Relaxed structures from a DFT study of Ti substituting for Al at the Σ5 (210)[001] symmetric tilt grain boundary in L12 Al3Sc

They can include metastable forms and reference structures, such as a clean host or a free molecule. Learned potentials proposed many of the starting structures, and made any amorphous part.

A periodic cell (Al125Sc42Ti, net moment 1.8 μB), relaxed in r2SCAN with the first 24 atoms held:
168
Lattice="12.2598 0 0 0 9.1379 0 0 0 26.415" pbc="T T T"
Al 2.043 1.541 0.216
Al 6.13 1.541 0.216
Al 10.217 1.541 0.216
Sc 0 8.482 0.871
Sc 4.087 8.482 0.871
Sc 8.173 8.482 0.871
Al 2.043 4.019 1.262
Al 6.13 4.019 1.262
Al 10.217 4.019 1.262
Al 0 2.273 1.929
Al 4.087 2.273 1.929
Al 8.173 2.273 1.929
Al 0 6.841 24.487
Al 4.087 6.841 24.487
Al 8.173 6.841 24.487
Al 2.043 8.588 25.153
Al 6.13 8.588 25.153
Al 10.217 8.588 25.153
Sc 0 3.913 25.544
Sc 4.087 3.913 25.544
Sc 8.173 3.913 25.544
Al 2.043 6.11 26.199
Al 6.13 6.11 26.199
Al 10.217 6.11 26.199
Al 2.047 6.918 2.255
Al 6.131 6.923 2.254
Al 10.217 6.918 2.255
Al 2.044 0.461 2.862
Al 6.131 0.46 2.863
Al 10.217 0.46 2.862
Sc 0 5.022 2.98
Sc 4.087 5.024 2.975
Sc 8.174 5.024 2.974
Al 0 7.797 3.816
Al 4.089 7.792 3.827
Al 8.171 7.792 3.827
Al 2.043 3.193 3.879
Al 6.128 3.197 3.886
Al 10.213 3.193 3.879
Sc 4.086 1.383 4.748
Sc 8.172 1.383 4.748
Sc 12.258 1.386 4.75
Al 2.054 5.915 4.814
Al 6.13 5.925 4.808
Al 10.206 5.915 4.814
Al -0.001 4.105 5.714
Al 4.081 4.108 5.711
Al 8.176 4.109 5.712
Al 2.051 8.685 5.658
Al 6.13 8.684 5.651
Al 10.208 8.684 5.656
Al 2.053 2.286 6.6
Al 6.13 2.275 6.605
Al 10.207 2.286 6.6
Sc -0.001 6.861 6.557
Sc 4.098 6.851 6.598
Sc 8.161 6.851 6.598
Al 0 0.433 7.5
Al 4.086 0.445 7.509
Al 8.175 0.445 7.508
Al 2.027 5.025 7.584
Al 6.13 5.021 7.562
Al 10.233 5.024 7.585
Sc 0 3.123 8.448
Al 2.023 7.738 8.418
Al 10.236 7.738 8.417
Al 6.13 7.777 8.404
Sc 4.099 3.172 8.46
Sc 8.16 3.172 8.459
Al 2.061 1.358 9.325
Al 6.13 1.365 9.328
Al 10.199 1.358 9.324
Ti 0 5.89 9.361
Al 4.086 5.913 9.382
Al 8.172 5.913 9.382
Al 2.027 4.132 10.321
Al 6.128 4.114 10.344
Al 10.229 4.133 10.319
Sc -0.001 8.705 10.27
Sc 4.094 8.683 10.261
Sc 8.165 8.683 10.26
Al 2.02 6.774 10.945
Al 6.128 6.778 10.946
Al 10.236 6.773 10.944
Al 4.083 2.318 11.275
Al 8.174 2.318 11.275
Al 12.259 2.325 11.278
Al 6.13 0.582 11.949
Al 2.05 0.584 11.951
Al 10.209 0.584 11.952
Sc 4.101 5.239 12.348
Sc 8.157 5.24 12.348
Sc -0.001 5.262 12.377
Al 6.127 3.048 12.996
Al 2.044 3.057 12.993
Al 10.211 3.058 12.992
Al 2.079 7.626 13.419
Al 6.132 7.619 13.41
Al 10.181 7.625 13.418
Sc 0 0.679 14.075
Sc 4.094 0.711 14.073
Sc 8.166 0.712 14.073
Al 6.131 5.146 14.474
Al 2.057 5.157 14.471
Al 10.204 5.156 14.471
Al -0.001 6.895 15.122
Al 4.093 6.892 15.139
Al 8.166 6.892 15.139
Al 2.041 2.241 15.463
Al 6.13 2.243 15.468
Al 10.219 2.241 15.462
Al 2.049 8.701 16.061
Al 6.132 8.704 16.068
Al 10.215 8.701 16.061
Sc 0 4.144 16.174
Sc 4.089 4.136 16.189
Sc 8.171 4.137 16.189
Al 0 1.368 17.032
Al 4.085 1.367 17.035
Al 8.175 1.367 17.036
Al 2.046 5.962 17.092
Al 6.132 5.96 17.097
Al 10.216 5.963 17.092
Sc 0 7.773 17.946
Al 2.041 3.234 18.018
Al 6.13 3.235 18.025
Al 10.218 3.235 18.018
Sc 4.088 7.774 17.954
Sc 8.173 7.774 17.954
Al 2.042 0.471 18.854
Al 6.13 0.472 18.857
Al 10.218 0.471 18.854
Al -0.001 5.046 18.913
Al 4.085 5.045 18.918
Al 8.174 5.046 18.917
Sc 0 2.301 19.81
Sc 4.085 2.3 19.81
Sc 8.175 2.3 19.81
Al 2.042 6.87 19.81
Al 6.13 6.871 19.813
Al 10.217 6.87 19.811
Al 0 8.694 20.707
Al 4.087 8.695 20.709
Al 8.173 8.695 20.709
Al 2.042 4.13 20.767
Al 6.129 4.129 20.768
Al 10.216 4.13 20.767
Al 2.042 1.368 21.603
Al 6.13 1.369 21.603
Al 10.217 1.369 21.603
Sc -0.001 5.965 21.669
Sc 4.086 5.965 21.671
Sc 8.173 5.966 21.671
Al 2.041 7.778 22.532
Al 6.128 7.779 22.532
Al 10.215 7.777 22.532
Al -0.001 3.233 22.586
Al 4.086 3.233 22.587
Al 8.173 3.233 22.587
Sc 0 0.463 23.443
Sc 4.086 0.463 23.443
Sc 8.174 0.463 23.443
Al 2.04 5.034 23.553
Al 6.127 5.034 23.553
Al 10.215 5.035 23.553
Al 2.042 2.361 24.161
Al 6.129 2.361 24.161
Al 10.216 2.361 24.161

A periodic cell (Al125Sc42Ti, net moment 1.8 μB), relaxed in r2SCAN with the first 24 atoms held:
168
Lattice="12.2598 0 0 0 9.1379 0 0 0 26.415" pbc="T T T"
Al 2.043 1.541 0.216
Al 6.13 1.541 0.216
Al 10.217 1.541 0.216
Sc 0 8.482 0.871
Sc 4.087 8.482 0.871
Sc 8.173 8.482 0.871
Al 2.043 4.019 1.262
Al 6.13 4.019 1.262
Al 10.217 4.019 1.262
Al 0 2.273 1.929
Al 4.087 2.273 1.929
Al 8.173 2.273 1.929
Al 0 6.841 24.487
Al 4.087 6.841 24.487
Al 8.173 6.841 24.487
Al 2.043 8.588 25.153
Al 6.13 8.588 25.153
Al 10.217 8.588 25.153
Sc 0 3.913 25.544
Sc 4.087 3.913 25.544
Sc 8.173 3.913 25.544
Al 2.043 6.11 26.199
Al 6.13 6.11 26.199
Al 10.217 6.11 26.199
Al 2.045 6.925 2.256
Al 6.131 6.927 2.255
Al 10.217 6.927 2.255
Al 2.044 0.462 2.86
Al 6.131 0.463 2.86
Al 10.215 0.464 2.86
Sc 0 5.027 2.97
Sc 4.087 5.028 2.971
Sc 8.173 5.028 2.969
Al 0.001 7.795 3.829
Al 4.085 7.796 3.829
Al 8.173 7.797 3.83
Al 2.042 3.199 3.89
Al 6.129 3.202 3.883
Al 10.214 3.202 3.883
Sc 4.088 1.385 4.739
Sc 12.256 1.386 4.739
Sc 8.172 1.388 4.75
Al 2.043 5.928 4.808
Al 6.13 5.929 4.812
Al 10.216 5.93 4.812
Al 0.001 4.109 5.697
Al 4.083 4.109 5.698
Al 8.171 4.117 5.708
Al 2.043 8.69 5.652
Al 6.122 8.694 5.66
Al 10.222 8.694 5.66
Al 2.042 2.263 6.648
Al 6.128 2.284 6.601
Al 10.216 2.283 6.601
Sc 0.003 6.849 6.601
Sc 4.082 6.85 6.601
Sc 8.172 6.868 6.601
Al 0.04 0.474 7.537
Al 4.044 0.474 7.537
Al 8.173 0.465 7.508
Al 6.142 5.037 7.55
Al 2.043 5.03 7.567
Al 10.204 5.038 7.551
Sc 4.124 3.226 8.444
Sc 12.22 3.227 8.443
Al 6.127 7.792 8.4
Al 10.218 7.792 8.4
Al 2.042 7.85 8.414
Sc 8.173 3.185 8.467
Al 6.121 1.379 9.333
Al 10.226 1.377 9.332
Ti 2.041 1.417 9.384
Al 4.089 5.931 9.381
Al 8.172 5.924 9.374
Al 12.256 5.93 9.381
Sc 4.112 8.66 10.298
Sc 8.171 8.704 10.25
Sc 12.234 8.659 10.299
Al 2.041 4.096 10.352
Al 6.129 4.118 10.357
Al 10.213 4.118 10.357
Al 2.041 6.772 10.931
Al 6.147 6.778 10.953
Al 10.194 6.779 10.954
Al 0.026 2.317 11.269
Al 4.057 2.318 11.267
Al 8.171 2.325 11.296
Al 2.042 0.604 11.965
Al 6.132 0.607 11.963
Al 10.212 0.605 11.962
Sc 8.172 5.225 12.342
Sc 4.089 5.275 12.356
Sc 12.256 5.278 12.357
Al 2.041 3.07 13.015
Al 6.102 3.062 12.998
Al 10.234 3.061 12.998
Al 2.042 7.626 13.399
Al 6.124 7.628 13.411
Al 10.222 7.628 13.411
Sc 4.088 0.683 14.107
Sc 8.173 0.696 14.085
Sc 12.256 0.683 14.106
Al 2.043 5.169 14.48
Al 6.132 5.153 14.475
Al 10.214 5.152 14.476
Al 4.085 6.895 15.137
Al 8.172 6.896 15.128
Al 12.258 6.894 15.138
Al 2.042 2.237 15.481
Al 6.13 2.245 15.468
Al 10.215 2.245 15.468
Al 2.044 8.703 16.076
Al 6.132 8.704 16.068
Al 10.217 8.705 16.07
Sc 0.001 4.137 16.18
Sc 4.084 4.138 16.179
Sc 8.172 4.141 16.184
Al 4.088 1.37 17.047
Al 8.173 1.371 17.039
Al 12.257 1.369 17.047
Al 2.044 5.965 17.095
Al 6.13 5.963 17.093
Al 10.218 5.962 17.094
Al 2.043 3.231 18.023
Al 6.129 3.236 18.024
Al 10.217 3.235 18.024
Sc 4.087 7.776 17.954
Sc 8.173 7.776 17.952
Sc 12.259 7.776 17.955
Al 2.043 0.473 18.861
Al 6.129 0.473 18.859
Al 10.216 0.473 18.859
Al 0 5.045 18.915
Al 4.084 5.046 18.915
Al 8.172 5.047 18.915
Sc 4.087 2.302 19.817
Sc 8.172 2.302 19.814
Sc 12.258 2.302 19.817
Al 2.043 6.871 19.814
Al 6.129 6.871 19.812
Al 10.216 6.871 19.812
Al 0.001 8.695 20.712
Al 4.085 8.695 20.711
Al 8.173 8.695 20.711
Al 2.042 4.13 20.769
Al 6.129 4.13 20.768
Al 10.215 4.13 20.769
Al 2.042 1.369 21.605
Al 6.129 1.369 21.606
Al 10.215 1.369 21.606
Sc -0.001 5.965 21.671
Sc 4.085 5.965 21.671
Sc 8.172 5.966 21.67
Al 2.041 7.778 22.534
Al 6.128 7.778 22.533
Al 10.214 7.778 22.534
Al 4.087 3.233 22.589
Al 8.172 3.233 22.588
Al 12.258 3.234 22.589
Sc -0.001 0.464 23.443
Sc 4.086 0.463 23.443
Sc 8.172 0.462 23.445
Al 2.041 5.035 23.555
Al 6.127 5.034 23.554
Al 10.214 5.035 23.554
Al 2.043 2.361 24.161
Al 6.129 2.361 24.162
Al 10.215 2.362 24.162

A periodic cell (Al125Sc42Ti, net moment 2.4 μB), relaxed in r2SCAN with the first 24 atoms held:
168
Lattice="12.2598 0 0 0 9.1379 0 0 0 26.415" pbc="T T T"
Al 2.043 1.541 0.216
Al 6.13 1.541 0.216
Al 10.217 1.541 0.216
Sc 0 8.482 0.871
Sc 4.087 8.482 0.871
Sc 8.173 8.482 0.871
Al 2.043 4.019 1.262
Al 6.13 4.019 1.262
Al 10.217 4.019 1.262
Al 0 2.273 1.929
Al 4.087 2.273 1.929
Al 8.173 2.273 1.929
Al 0 6.841 24.487
Al 4.087 6.841 24.487
Al 8.173 6.841 24.487
Al 2.043 8.588 25.153
Al 6.13 8.588 25.153
Al 10.217 8.588 25.153
Sc 0 3.913 25.544
Sc 4.087 3.913 25.544
Sc 8.173 3.913 25.544
Al 2.043 6.11 26.199
Al 6.13 6.11 26.199
Al 10.217 6.11 26.199
Al 2.045 6.936 2.251
Al 6.131 6.937 2.252
Al 10.217 6.937 2.252
Al 2.043 0.473 2.859
Al 6.13 0.476 2.858
Al 10.215 0.476 2.858
Sc 4.088 5.042 2.964
Sc 8.174 5.042 2.961
Sc 12.257 5.043 2.964
Al -0.001 7.815 3.823
Al 4.086 7.815 3.823
Al 8.172 7.813 3.824
Al 2.041 3.223 3.88
Al 6.13 3.223 3.882
Al 10.212 3.222 3.881
Sc 4.085 1.413 4.737
Sc 8.171 1.409 4.745
Sc 12.257 1.412 4.737
Al 2.042 5.954 4.806
Al 6.13 5.95 4.808
Al 10.213 5.951 4.808
Al 2.042 8.719 5.634
Al 6.128 8.716 5.644
Al 10.215 8.717 5.645
Al 4.085 4.144 5.702
Al 8.17 4.141 5.701
Al 12.256 4.144 5.701
Al 2.042 2.319 6.603
Al 6.128 2.322 6.601
Al 10.214 2.321 6.601
Sc 4.084 6.894 6.6
Sc 8.171 6.889 6.593
Sc 12.258 6.894 6.6
Al 0.004 0.51 7.483
Al 4.079 0.511 7.483
Al 8.171 0.496 7.498
Al 2.042 5.066 7.547
Al 6.129 5.06 7.555
Al 10.214 5.06 7.556
Sc 0 3.239 8.448
Al 2.041 7.835 8.386
Al 6.139 7.817 8.379
Al 10.202 7.817 8.379
Sc 4.082 3.239 8.45
Sc 8.171 3.224 8.461
Al 2.041 1.427 9.348
Al 6.135 1.427 9.326
Al 10.207 1.428 9.326
Al 8.17 5.949 9.373
Al 0.01 5.963 9.379
Al 4.071 5.964 9.379
Sc 4.11 8.734 10.184
Sc 8.17 8.719 10.237
Sc 12.23 8.734 10.183
Al 2.039 4.199 10.339
Al 6.118 4.131 10.354
Al 10.221 4.132 10.354
Al 6.126 6.814 10.942
Al 10.211 6.812 10.941
Al 2.039 6.912 10.981
Al 0.009 2.325 11.291
Al 4.068 2.323 11.293
Al 8.17 2.328 11.282
Al 6.106 0.57 11.947
Al 10.234 0.573 11.949
Ti 2.037 0.487 11.973
Sc 8.17 5.247 12.337
Sc 4.094 5.288 12.345
Sc 12.248 5.289 12.345
Al 2.034 3.038 12.935
Al 6.116 3.045 12.985
Al 10.219 3.046 12.984
Al 6.15 7.586 13.426
Al 10.192 7.586 13.425
Al 2.042 7.53 13.519
Sc 4.113 0.585 14.117
Sc 12.231 0.583 14.119
Sc 8.171 0.651 14.072
Al 2.043 5.083 14.477
Al 6.135 5.111 14.484
Al 10.21 5.111 14.483
Al 8.171 6.848 15.145
Al 4.094 6.819 15.162
Al 12.248 6.819 15.16
Al 2.043 2.179 15.414
Al 6.13 2.195 15.461
Al 10.214 2.196 15.46
Al 2.044 8.643 16.097
Al 6.14 8.657 16.083
Al 10.207 8.656 16.082
Sc 4.089 4.078 16.193
Sc 8.172 4.094 16.197
Sc 12.255 4.077 16.192
Al 0.005 1.318 17.034
Al 4.08 1.318 17.034
Al 8.172 1.324 17.043
Al 2.043 5.901 17.103
Al 6.13 5.915 17.104
Al 10.217 5.914 17.105
Al 2.042 3.184 18.019
Al 6.13 3.188 18.027
Al 10.214 3.187 18.027
Sc 4.086 7.729 17.962
Sc 8.172 7.73 17.964
Sc 12.257 7.729 17.961
Al 2.042 0.423 18.868
Al 6.13 0.434 18.86
Al 10.214 0.434 18.861
Al 0.002 5.002 18.923
Al 4.081 5.003 18.924
Al 8.171 5.006 18.924
Sc -0.001 2.263 19.814
Sc 4.085 2.263 19.815
Sc 8.172 2.27 19.821
Al 2.042 6.829 19.82
Al 6.127 6.836 19.819
Al 10.216 6.836 19.819
Al -0.001 8.662 20.711
Al 4.085 8.662 20.712
Al 8.172 8.667 20.712
Al 2.042 4.098 20.767
Al 6.127 4.099 20.773
Al 10.216 4.099 20.773
Al 2.042 1.343 21.605
Al 6.128 1.344 21.605
Al 10.216 1.343 21.605
Sc 4.086 5.939 21.677
Sc 8.172 5.941 21.674
Sc 12.257 5.939 21.677
Al 2.041 7.756 22.535
Al 6.128 7.757 22.537
Al 10.214 7.757 22.537
Al 0 3.212 22.589
Al 4.084 3.212 22.589
Al 8.172 3.214 22.592
Sc 0 0.448 23.438
Sc 4.085 0.448 23.438
Sc 8.173 0.449 23.439
Al 2.039 5.019 23.557
Al 6.126 5.02 23.557
Al 10.213 5.02 23.558
Al 2.042 2.347 24.163
Al 6.128 2.347 24.163
Al 10.216 2.348 24.163

A slab (Al125Sc42Ti), relaxed in r2SCAN with the first 24 atoms held:
168
Lattice="12.2598 0 0 0 9.1379 0 0 0 38.92" pbc="T T F"
Al 0.001 6.84 17.536
Al 4.088 6.84 17.536
Al 8.174 6.84 17.536
Al 2.044 8.568 18.208
Al 6.131 8.568 18.208
Al 10.217 8.568 18.208
Sc 0.001 3.914 18.576
Sc 4.088 3.914 18.576
Sc 8.174 3.914 18.576
Al 2.044 6.105 19.265
Al 6.131 6.105 19.265
Al 10.217 6.105 19.265
Al 2.044 1.536 19.653
Al 6.131 1.536 19.653
Al 10.217 1.536 19.653
Sc 0.001 8.483 20.342
Sc 4.088 8.483 20.342
Sc 8.174 8.483 20.342
Al 2.044 3.999 20.71
Al 6.131 3.999 20.71
Al 10.217 3.999 20.71
Al 0.001 2.271 21.382
Al 4.088 2.271 21.382
Al 8.174 2.271 21.382
Al 2.038 7.721 6.491
Al 6.125 7.721 6.49
Al 10.211 7.721 6.49
Sc 4.082 0.466 7.271
Sc 8.169 0.466 7.271
Sc 12.256 0.466 7.271
Al 2.037 5.135 7.478
Al 6.124 5.135 7.478
Al 10.21 5.135 7.478
Al 4.082 6.813 8.11
Al 8.169 6.813 8.11
Al 12.255 6.813 8.11
Al 2.041 2.311 8.266
Al 6.128 2.311 8.266
Al 10.214 2.311 8.266
Al 2.04 8.66 9.118
Al 6.126 8.659 9.118
Al 10.213 8.66 9.118
Sc 4.083 4.131 9.238
Sc 8.169 4.131 9.238
Sc 12.256 4.131 9.238
Al 4.083 1.38 10.036
Al 8.17 1.38 10.036
Al 12.256 1.38 10.036
Al 2.039 5.967 10.126
Al 6.126 5.967 10.126
Al 10.212 5.967 10.126
Al 2.04 3.2 11.014
Al 6.127 3.2 11.014
Al 10.213 3.2 11.014
Sc 4.083 7.79 11.017
Sc 8.17 7.79 11.017
Sc 12.256 7.79 11.017
Al 2.041 0.478 11.905
Al 6.127 0.478 11.905
Al 10.214 0.478 11.905
Al 4.083 5.047 11.951
Al 8.17 5.047 11.951
Al 12.256 5.047 11.951
Sc 4.084 2.3 12.838
Sc 8.17 2.3 12.838
Sc 12.257 2.3 12.838
Al 2.041 6.867 12.858
Al 6.128 6.867 12.858
Al 10.214 6.867 12.858
Al 2.041 4.129 13.798
Al 6.128 4.129 13.798
Al 10.214 4.13 13.798
Al 4.084 8.696 13.765
Al 8.17 8.696 13.765
Al 12.257 8.696 13.765
Al 2.04 1.371 14.644
Al 6.127 1.37 14.644
Al 10.214 1.371 14.644
Sc 4.084 5.965 14.72
Sc 8.171 5.965 14.72
Sc 12.258 5.965 14.721
Al -0.001 3.232 15.618
Al 4.086 3.232 15.618
Al 8.172 3.232 15.618
Al 2.041 7.782 15.586
Al 6.127 7.781 15.586
Al 10.214 7.782 15.586
Sc 0 0.467 16.506
Sc 4.086 0.467 16.507
Sc 8.173 0.467 16.506
Al 2.043 5.037 16.596
Al 6.129 5.038 16.596
Al 10.215 5.037 16.596
Al 2.044 2.37 17.192
Al 6.13 2.37 17.192
Al 10.216 2.37 17.192
Al 2.042 6.941 21.725
Al 6.13 6.94 21.726
Al 10.218 6.941 21.725
Al 2.042 0.47 22.321
Al 6.129 0.469 22.325
Al 10.217 0.47 22.321
Sc 0 5.038 22.412
Sc 4.087 5.039 22.409
Sc 8.173 5.039 22.409
Al 2.042 3.214 23.333
Al 6.128 3.213 23.333
Al 10.214 3.214 23.333
Al -0.001 7.804 23.297
Al 4.085 7.803 23.299
Al 8.174 7.803 23.299
Sc 4.08 1.397 24.203
Sc 8.176 1.397 24.203
Sc 12.258 1.396 24.197
Al 2.041 5.941 24.273
Al 6.128 5.941 24.273
Al 10.216 5.941 24.273
Al 12.258 4.13 25.149
Al 2.04 8.696 25.116
Al 6.128 8.699 25.121
Al 10.216 8.695 25.117
Al 4.085 4.129 25.151
Al 8.171 4.128 25.151
Al 2.042 2.292 26.07
Al 6.128 2.303 26.055
Al 10.214 2.293 26.07
Sc 4.082 6.87 26.077
Sc 8.174 6.87 26.077
Sc 12.258 6.876 26.079
Al 4.081 0.476 26.969
Al 8.173 0.476 26.97
Al 12.258 0.48 26.971
Al 2.047 5.05 27.023
Al 6.129 5.043 27.003
Al 10.211 5.049 27.022
Sc 4.094 3.215 27.893
Sc 8.161 3.215 27.893
Sc 12.257 3.229 27.87
Al 2.049 7.779 27.906
Al 6.128 7.764 27.9
Al 10.206 7.778 27.906
Al 2.003 1.426 28.848
Al 6.128 1.392 28.79
Al 10.251 1.425 28.847
Al 4.09 5.937 28.877
Al 8.165 5.937 28.877
Al 12.257 5.936 28.874
Sc 12.256 8.649 29.707
Sc 4.09 8.698 29.679
Sc 8.165 8.698 29.68
Al 2.016 4.078 29.807
Al 6.128 4.07 29.799
Al 10.239 4.078 29.808
Al 2.088 6.861 30.647
Al 6.128 6.874 30.63
Al 10.166 6.859 30.647
Al 4.076 2.244 30.778
Al 8.177 2.244 30.78
Ti 12.257 2.284 30.827
Al 2.004 0.568 31.435
Al 10.252 0.57 31.435
Al 6.126 0.577 31.458
Sc 4.131 5.038 31.651
Sc 8.12 5.038 31.653
Sc 12.257 5.111 31.688
Al 6.123 3.112 32.428
Al 2.048 3.171 32.375
Al 10.203 3.171 32.374

A slab (Al125Sc42Ti), relaxed in r2SCAN with the first 24 atoms held:
168
Lattice="12.2598 0 0 0 9.1379 0 0 0 38.92" pbc="T T F"
Al 0.001 6.84 17.536
Al 4.088 6.84 17.536
Al 8.174 6.84 17.536
Al 2.044 8.568 18.208
Al 6.131 8.568 18.208
Al 10.217 8.568 18.208
Sc 0.001 3.914 18.576
Sc 4.088 3.914 18.576
Sc 8.174 3.914 18.576
Al 2.044 6.105 19.265
Al 6.131 6.105 19.265
Al 10.217 6.105 19.265
Al 2.044 1.536 19.653
Al 6.131 1.536 19.653
Al 10.217 1.536 19.653
Sc 0.001 8.483 20.342
Sc 4.088 8.483 20.342
Sc 8.174 8.483 20.342
Al 2.044 3.999 20.71
Al 6.131 3.999 20.71
Al 10.217 3.999 20.71
Al 0.001 2.271 21.382
Al 4.088 2.271 21.382
Al 8.174 2.271 21.382
Al 2.038 7.721 6.492
Al 6.124 7.721 6.492
Al 10.211 7.721 6.492
Sc 4.082 0.465 7.273
Sc 8.169 0.465 7.273
Sc 12.256 0.465 7.273
Al 2.037 5.134 7.479
Al 6.124 5.134 7.479
Al 10.21 5.135 7.479
Al 4.082 6.813 8.112
Al 8.169 6.813 8.112
Al 12.255 6.812 8.112
Al 2.041 2.311 8.267
Al 6.128 2.311 8.267
Al 10.214 2.311 8.267
Al 2.04 8.66 9.119
Al 6.126 8.66 9.119
Al 10.213 8.66 9.119
Sc 4.083 4.131 9.239
Sc 8.169 4.131 9.239
Sc 12.256 4.131 9.239
Al 4.083 1.38 10.037
Al 8.17 1.38 10.037
Al 12.256 1.38 10.037
Al 2.039 5.967 10.127
Al 6.126 5.967 10.127
Al 10.212 5.967 10.127
Al 2.04 3.2 11.014
Al 6.127 3.2 11.014
Al 10.213 3.2 11.014
Sc 4.083 7.79 11.018
Sc 8.17 7.79 11.018
Sc 12.256 7.79 11.018
Al 2.041 0.478 11.906
Al 6.127 0.478 11.906
Al 10.214 0.478 11.906
Al 4.083 5.048 11.952
Al 8.17 5.048 11.952
Al 12.256 5.048 11.952
Sc 4.084 2.301 12.838
Sc 8.171 2.301 12.838
Sc 12.257 2.301 12.838
Al 2.041 6.867 12.859
Al 6.128 6.867 12.859
Al 10.214 6.867 12.859
Al 2.041 4.13 13.799
Al 6.128 4.13 13.799
Al 10.214 4.13 13.799
Al 4.084 8.697 13.766
Al 8.17 8.697 13.766
Al 12.257 8.697 13.766
Al 2.04 1.371 14.645
Al 6.127 1.371 14.644
Al 10.213 1.371 14.645
Sc 4.084 5.965 14.721
Sc 8.171 5.966 14.72
Sc 12.258 5.965 14.721
Al -0.001 3.233 15.618
Al 4.086 3.232 15.618
Al 8.172 3.233 15.618
Al 2.041 7.782 15.587
Al 6.127 7.782 15.586
Al 10.214 7.782 15.586
Sc -0.001 0.468 16.507
Sc 4.087 0.468 16.507
Sc 8.173 0.468 16.507
Al 2.043 5.038 16.597
Al 6.13 5.038 16.596
Al 10.215 5.038 16.596
Al 2.044 2.37 17.192
Al 6.13 2.37 17.192
Al 10.217 2.37 17.192
Al 2.043 6.938 21.726
Al 6.13 6.939 21.727
Al 10.217 6.94 21.727
Al 2.043 0.468 22.319
Al 6.13 0.469 22.321
Al 10.216 0.469 22.32
Sc 0.001 5.037 22.416
Sc 4.086 5.037 22.416
Sc 8.173 5.035 22.41
Al 2.042 3.209 23.326
Al 6.126 3.213 23.333
Al 10.216 3.213 23.333
Al 4.087 7.803 23.296
Al 8.173 7.803 23.299
Al 12.258 7.803 23.297
Sc 0.001 1.397 24.198
Sc 4.083 1.398 24.198
Sc 8.172 1.399 24.197
Al 2.042 5.939 24.282
Al 6.13 5.942 24.275
Al 10.213 5.942 24.275
Al 2.042 8.691 25.112
Al 6.129 8.701 25.12
Al 10.215 8.701 25.12
Al 0.007 4.132 25.157
Al 4.076 4.132 25.157
Al 8.171 4.13 25.154
Al 2.042 2.297 26.065
Al 6.135 2.295 26.052
Al 10.209 2.295 26.052
Sc 0 6.873 26.077
Sc 4.083 6.872 26.076
Sc 8.171 6.874 26.083
Al 0.002 0.472 26.965
Al 4.081 0.472 26.964
Al 8.17 0.478 26.968
Al 6.131 5.059 27.017
Al 10.213 5.058 27.016
Al 2.041 5.04 27.107
Sc 4.121 3.204 27.878
Sc 8.171 3.227 27.901
Sc 12.221 3.204 27.879
Al 2.042 7.766 27.902
Al 6.121 7.765 27.906
Al 10.221 7.764 27.908
Al 2.04 1.443 28.816
Al 6.134 1.39 28.789
Al 10.206 1.389 28.79
Al 0.023 5.914 28.907
Al 4.059 5.915 28.908
Al 8.171 5.955 28.879
Sc 0.011 8.703 29.683
Sc 4.071 8.705 29.681
Sc 8.171 8.7 29.683
Al 6.126 4.085 29.801
Al 10.215 4.088 29.801
Ti 2.039 4.06 29.882
Al 2.043 6.798 30.568
Al 6.12 6.894 30.637
Al 10.221 6.895 30.64
Al 8.17 2.243 30.805
Al 4.085 2.282 30.772
Al 12.256 2.279 30.775
Al 6.106 0.589 31.434
Al 10.231 0.588 31.434
Al 2.041 0.597 31.48
Sc 8.171 5.042 31.639
Sc 4.137 5.049 31.709
Sc 12.202 5.05 31.71
Al 6.152 3.139 32.437
Al 10.187 3.138 32.438
Al 2.039 3.074 32.457
